Relaxed surfaces of GeHf2Te2 (R-3m)

Miller indices refer to the conventional cell with roughly a = 3.9 Å, c = 30.2 Å. A slab's termination, or an adsorbate's site, needn't be the most stable one. Unless it was free, the lattice is the bulk crystal's, which may come from another functional.

A (0001) slab (2 Ge, 4 Hf and 4 Te atoms), relaxed in r2SCAN:
10
Lattice="3.8953 0 0 -1.9476 3.3734 0 0 0 31.7591" pbc="T T F"
Te 0 0 7.51
Hf 1.948 1.124 9.3
Ge 0 2.249 10.846
Hf 0 0 12.387
Te 1.948 1.124 14.179
Te 0 2.249 17.58
Hf 0 0 19.372
Ge 1.948 1.124 20.913
Hf 0 2.249 22.459
Te 0 0 24.249
